Relaxed point defects in CaMnO3 (R-3)

Each is one defect in a periodic cell, named by the atoms that it adds and removes. Nearby atoms may have rearranged, and its site needn't be the most stable one. Unless it was free, the lattice is the bulk crystal's, which may come from another functional.

One O vacancy (Ca16Mn16O47), relaxed in r2SCAN:
79
Lattice="5.1486 8.9176 0 5.1486 -8.9176 0 0 5.9451 -9.9867" pbc="T T T"
Mn 7.774 4.548 -9.978
Mn 5.191 0.132 -9.919
Mn 2.533 4.362 -9.899
Mn 5.147 8.809 -9.881
O 5.86 1.675 -9.012
O 6.116 4.364 -9.005
O 8.489 6.076 -9.045
O 3.554 -0.136 -8.93
O 3.683 3.197 -8.935
O 8.742 3.252 -8.936
O 6.291 7.602 -8.922
O 5.547 10.335 -8.851
O 6.177 -1.115 -8.835
O 1.025 3.89 -8.823
O 2.912 5.907 -8.815
O 3.606 8.416 -8.821
Ca 5.419 -3.096 -8.236
Ca 7.882 1.4 -8.073
Ca 4.989 6.033 -7.979
Ca 2.42 1.606 -7.924
Ca 5.298 2.97 -7.051
Ca 7.873 7.308 -7.08
Ca 2.467 7.526 -6.869
Ca 4.885 12.09 -6.822
O 9.183 5.232 -6.307
O 6.724 0.524 -6.158
O 7.385 3.055 -6.2
O 4.013 1.374 -6.11
O 4.147 4.649 -6.053
O 1.465 5.707 -6.085
O 6.575 5.77 -6.115
O 4.179 10.119 -6.105
O 1.788 2.878 -5.952
O 4.468 7.328 -5.993
O 6.824 9.029 -6.001
Mn 7.731 4.621 -5.158
Mn 5.184 0.279 -5.061
Mn 5.152 8.846 -5.056
Mn 7.81 1.626 -4.966
Mn 2.517 4.404 -5.026
Mn 5.132 -2.923 -4.907
Mn 2.539 1.444 -4.912
Mn 5.1 5.875 -4.926
O 5.789 -1.277 -4.146
O 8.58 3.2 -4.141
O 3.455 -3.051 -3.993
O 8.762 0.296 -3.963
O 6.235 4.623 -4
O 3.699 0.328 -3.891
O 6.311 1.504 -3.881
O 3.025 2.973 -3.894
O 3.565 5.531 -3.88
O 5.583 7.399 -3.875
O 6.256 -4.192 -3.834
O 1.011 1.022 -3.849
Ca 7.768 -1.526 -3.15
Ca 5.346 -6.014 -3.017
Ca 2.459 -1.307 -2.946
Ca 5.038 3.037 -2.937
Ca 7.839 4.423 -2.124
Ca 5.307 -0.035 -2.05
Ca 4.932 8.951 -1.972
Ca 2.481 4.579 -1.921
O 6.71 -2.463 -1.181
O 7.376 0.05 -1.18
O 4.708 -4.403 -1.125
O 4.035 -1.628 -1.076
O 9.36 1.959 -1.114
O 4.13 7.094 -1.095
O 4.185 1.593 -0.992
O 1.598 2.75 -1.01
O 6.659 2.793 -1.049
O 4.474 4.297 -0.987
O 6.769 6.086 -1.033
O 1.775 -0.109 -0.925
Mn 5.176 -2.848 -0.113
Mn 7.798 1.587 -0.103
Mn 2.537 1.42 -0.009
Mn 5.124 5.822 -0.042
